Relaxed structures from a DFT study of one Fe atom on free-standing pristine monolayer 1H-NbS2

They can include metastable forms and reference structures, such as a clean host or a free molecule. Learned potentials proposed many of the starting structures, and made any amorphous part.

A slab (FeNb16S32, net moment 2 μB), relaxed in rev-vdW-DF2:
49
Lattice="13.3287 0 0 -6.6643 11.543 0 0 0 17" pbc="T T F"
S 4.997 0.961 6.409
S 8.322 0.977 6.435
S 11.66 0.963 6.407
S -0.001 3.845 6.419
S 6.67 3.845 6.417
S 9.98 3.848 6.435
S 3.329 3.85 6.431
S -1.675 6.736 6.433
S 1.664 6.734 6.416
S 4.994 6.735 6.431
S 8.33 6.735 6.409
S -3.319 9.611 6.443
S -0.006 9.626 6.433
S 3.334 9.621 6.419
S 1.658 0.987 6.457
S 6.639 9.614 6.457
Nb -4.991 10.577 7.938
Nb -0.053 1.932 7.994
Nb 3.381 1.92 7.993
Nb 6.645 1.933 7.993
Nb 10.017 1.912 7.994
Nb -1.666 4.787 7.987
Nb 1.659 4.811 7.987
Nb 5.022 4.796 7.988
Nb 8.313 4.822 7.993
Nb -3.359 7.67 7.992
Nb 0.012 7.688 7.987
Nb 3.327 7.7 7.987
Nb 6.692 7.654 7.993
Nb -1.657 10.617 7.992
Nb 1.686 10.592 7.987
Nb 4.965 10.623 7.994
S 8.323 0.975 9.549
S 9.981 3.848 9.549
S 3.334 3.859 9.548
S -1.667 6.725 9.544
S 4.989 6.726 9.547
S 0.007 9.625 9.544
S 1.662 1.024 9.597
S 5.004 0.965 9.581
S 11.656 0.966 9.585
S 6.669 3.845 9.567
S -0.007 3.856 9.56
S 1.665 6.734 9.56
S 8.331 6.727 9.581
S -3.279 9.588 9.611
S 3.321 9.621 9.56
S 6.609 9.592 9.597
Fe -5.003 10.584 10.593

A slab (FeNb16S32, net moment 4 μB), relaxed in rev-vdW-DF2:
49
Lattice="13.3287 0 0 -6.6643 11.543 0 0 0 17" pbc="T T F"
S 4.997 1.001 6.405
S 8.323 1.016 6.435
S 11.661 1.002 6.404
S 0 3.884 6.419
S 3.329 3.888 6.431
S 6.671 3.883 6.417
S 9.979 3.886 6.435
S -1.675 6.775 6.432
S 1.664 6.774 6.413
S 4.995 6.775 6.43
S 8.33 6.774 6.405
S -3.318 9.65 6.442
S -0.006 9.665 6.433
S 3.334 9.66 6.419
S 1.659 1.026 6.456
S 6.639 9.652 6.456
Nb -4.991 10.616 7.937
Nb -0.053 1.968 7.993
Nb 3.383 1.957 7.991
Nb 6.643 1.971 7.992
Nb 10.018 1.95 7.993
Nb -1.667 4.827 7.985
Nb 5.023 4.835 7.986
Nb 1.66 4.852 7.985
Nb 8.313 4.864 7.992
Nb -3.361 7.708 7.991
Nb 0.012 7.727 7.985
Nb 3.327 7.738 7.985
Nb 6.695 7.692 7.991
Nb 1.685 10.632 7.985
Nb -1.658 10.658 7.991
Nb 4.967 10.663 7.993
S 8.323 1.014 9.547
S 3.335 3.898 9.545
S 9.981 3.887 9.547
S -1.668 6.764 9.543
S 4.99 6.765 9.546
S 0.006 9.663 9.542
S 5.004 1.004 9.581
S 11.656 1.005 9.586
S 1.662 1.062 9.596
S -0.006 3.895 9.558
S 6.669 3.884 9.564
S 1.664 6.774 9.56
S 8.331 6.766 9.581
S -3.281 9.628 9.607
S 6.61 9.631 9.595
S 3.322 9.659 9.558
Fe -5.003 10.623 10.595

A slab (FeNb16S32, net moment 2 μB), relaxed in rev-vdW-DF2:
49
Lattice="13.3287 0 0 -6.6643 11.543 0 0 0 17" pbc="T T F"
S -0.004 4.023 6.825
S -3.184 9.532 6.824
S 3.178 9.536 6.826
S 4.98 0.958 6.936
S 8.345 0.962 6.942
S 3.319 3.835 6.943
S 6.665 3.847 6.932
S 10.004 3.834 6.942
S -1.65 6.744 6.902
S 1.646 6.745 6.902
S 8.324 6.749 6.936
S 5.003 6.752 6.944
S -0.002 9.6 6.902
S 1.553 0.897 7.017
S 11.775 0.898 7.016
S 6.663 9.75 7.017
Fe 0 0.001 8.5
Nb 3.326 1.923 8.5
Nb 6.651 1.939 8.5
Nb 9.998 1.921 8.499
Nb -0.002 2.386 8.499
Nb 5.016 4.798 8.5
Nb 8.309 4.814 8.5
Nb -1.712 4.878 8.5
Nb 1.706 4.881 8.5
Nb -3.293 7.622 8.5
Nb 3.291 7.626 8.5
Nb -0.004 7.696 8.5
Nb 6.665 7.701 8.5
Nb -4.599 10.349 8.5
Nb 4.597 10.354 8.5
Nb -1.584 10.584 8.5
Nb 1.581 10.585 8.5
S 1.553 0.897 9.982
S 11.775 0.898 9.983
S 6.663 9.751 9.983
S 4.98 0.959 10.063
S 8.345 0.963 10.057
S 3.319 3.835 10.056
S 6.665 3.847 10.067
S 10.004 3.834 10.057
S -1.65 6.744 10.097
S 1.646 6.745 10.097
S 8.324 6.749 10.064
S 5.003 6.752 10.056
S -0.002 9.6 10.098
S -0.004 4.023 10.174
S -3.184 9.532 10.175
S 3.178 9.536 10.174

A slab (FeNb16S32, net moment 2 μB), relaxed in rev-vdW-DF2:
49
Lattice="13.3287 0 0 -6.6643 11.543 0 0 0 17" pbc="T T F"
Fe 4.994 10.584 6.406
S 1.672 0.964 7.421
S 8.324 0.965 7.418
S 11.661 1.022 7.405
S 3.338 3.845 7.436
S 9.99 3.857 7.443
S -1.669 6.733 7.444
S 4.998 6.726 7.423
S -0.011 9.621 7.443
S 3.276 9.59 7.402
S 6.717 9.59 7.392
S 4.991 0.975 7.456
S 6.648 3.848 7.452
S 0.003 3.858 7.452
S 1.659 6.724 7.457
S 8.329 6.724 7.46
S -3.326 9.626 7.455
Nb 0.051 1.922 9.01
Nb 3.311 1.934 9.01
Nb 6.684 1.916 9.009
Nb 9.945 1.93 9.008
Nb -1.668 4.807 9.014
Nb 1.689 4.791 9.015
Nb 4.982 4.82 9.01
Nb 8.327 4.784 9.015
Nb -3.322 7.694 9.015
Nb -0.003 7.701 9.015
Nb 3.361 7.659 9.01
Nb 6.635 7.672 9.01
Nb -4.988 10.617 9.01
Nb -1.651 10.59 9.016
Nb 1.638 10.62 9.008
Nb 5.003 10.574 9.063
S 11.656 0.986 10.544
S 3.308 9.614 10.548
S 1.665 0.96 10.594
S 4.991 0.976 10.566
S 8.329 0.962 10.594
S -0.004 3.849 10.573
S 3.338 3.845 10.586
S 6.647 3.847 10.57
S 9.997 3.846 10.581
S -1.669 6.733 10.584
S 1.663 6.734 10.569
S 4.998 6.734 10.594
S 8.322 6.735 10.567
S -3.339 9.626 10.572
S 0.002 9.621 10.581
S 6.679 9.612 10.559

A slab (FeNb16S32, net moment 3 μB), relaxed in rev-vdW-DF2:
49
Lattice="13.3287 0 0 -6.6643 11.543 0 0 0 17" pbc="T T F"
S 6.664 3.849 6.611
S 4.991 0.949 6.671
S 8.329 0.951 6.678
S -0.003 3.833 6.715
S 3.316 3.853 6.678
S 10.005 3.855 6.677
S -1.675 6.736 6.711
S 1.666 6.733 6.706
S 4.987 6.745 6.68
S 8.337 6.745 6.672
S -3.347 9.628 6.712
S -0.007 9.625 6.709
S 3.343 9.629 6.715
S 1.642 0.952 6.798
S 11.681 0.95 6.794
S 6.66 9.645 6.797
Nb 3.389 1.946 8.248
Nb 6.655 1.977 8.215
Nb 9.949 1.953 8.245
Nb 5.045 4.781 8.215
Nb 8.282 4.79 8.215
Nb 6.675 7.637 8.249
Nb -0.003 1.969 8.34
Nb -1.665 4.787 8.267
Nb 1.664 4.787 8.266
Nb -3.357 7.712 8.268
Nb 0.004 7.694 8.265
Nb 3.349 7.708 8.266
Nb -4.953 10.553 8.339
Nb -1.692 10.593 8.267
Nb 1.685 10.589 8.266
Nb 4.958 10.56 8.34
S 5.039 0.977 9.81
S 8.285 0.979 9.8
S 6.664 3.848 9.818
S 3.363 3.877 9.803
S 9.959 3.878 9.803
S -1.674 6.734 9.819
S 1.668 6.732 9.822
S 4.988 6.692 9.802
S 8.338 6.69 9.811
S -0.006 9.626 9.82
S 1.817 1.05 9.938
S 11.505 1.052 9.942
S -0.002 3.887 9.873
S 6.663 9.445 9.94
S -3.3 9.601 9.879
S 3.297 9.602 9.873
Fe 13.326 0.003 10.389

A slab (FeNb16S32, net moment 2 μB), relaxed in rev-vdW-DF2:
49
Lattice="13.3287 0 0 -6.6643 11.543 0 0 0 17" pbc="T T F"
S 1.68 0.912 6.443
S 4.993 0.929 6.436
S 8.331 0.923 6.42
S 3.332 3.807 6.406
S 6.655 3.823 6.431
S 9.995 3.81 6.406
S -1.668 6.691 6.42
S 1.663 6.696 6.434
S 5.004 6.687 6.416
S 8.314 6.692 6.436
S -3.341 9.584 6.429
S -0.002 9.584 6.417
S 3.328 9.584 6.427
S 6.666 9.581 6.405
S 11.639 0.916 6.459
S -0.006 3.833 6.451
Nb 0.01 1.885 7.937
Nb 3.338 1.924 7.992
Nb 6.684 1.901 7.987
Nb 9.964 1.927 7.993
Nb -1.714 4.774 7.991
Nb 1.714 4.76 7.992
Nb 4.979 4.777 7.992
Nb 8.345 4.754 7.992
Nb -3.334 7.641 7.985
Nb 3.362 7.648 7.985
Nb -0.007 7.66 7.986
Nb 6.644 7.671 7.991
Nb -5.025 10.513 7.992
Nb -1.66 10.532 7.988
Nb 1.666 10.544 7.987
Nb 5.027 10.494 7.991
S 5.005 0.928 9.542
S 1.67 6.706 9.542
S 8.316 6.693 9.544
S -3.335 9.571 9.548
S 3.324 9.573 9.55
S 1.715 0.89 9.608
S 8.32 0.924 9.558
S 11.609 0.894 9.593
S 3.34 3.812 9.581
S 6.656 3.823 9.551
S 9.991 3.813 9.582
S -0.003 3.872 9.599
S -1.674 6.701 9.555
S 5.003 6.689 9.565
S -0.001 9.583 9.559
S 6.666 9.572 9.582
Fe -0.006 1.886 10.595
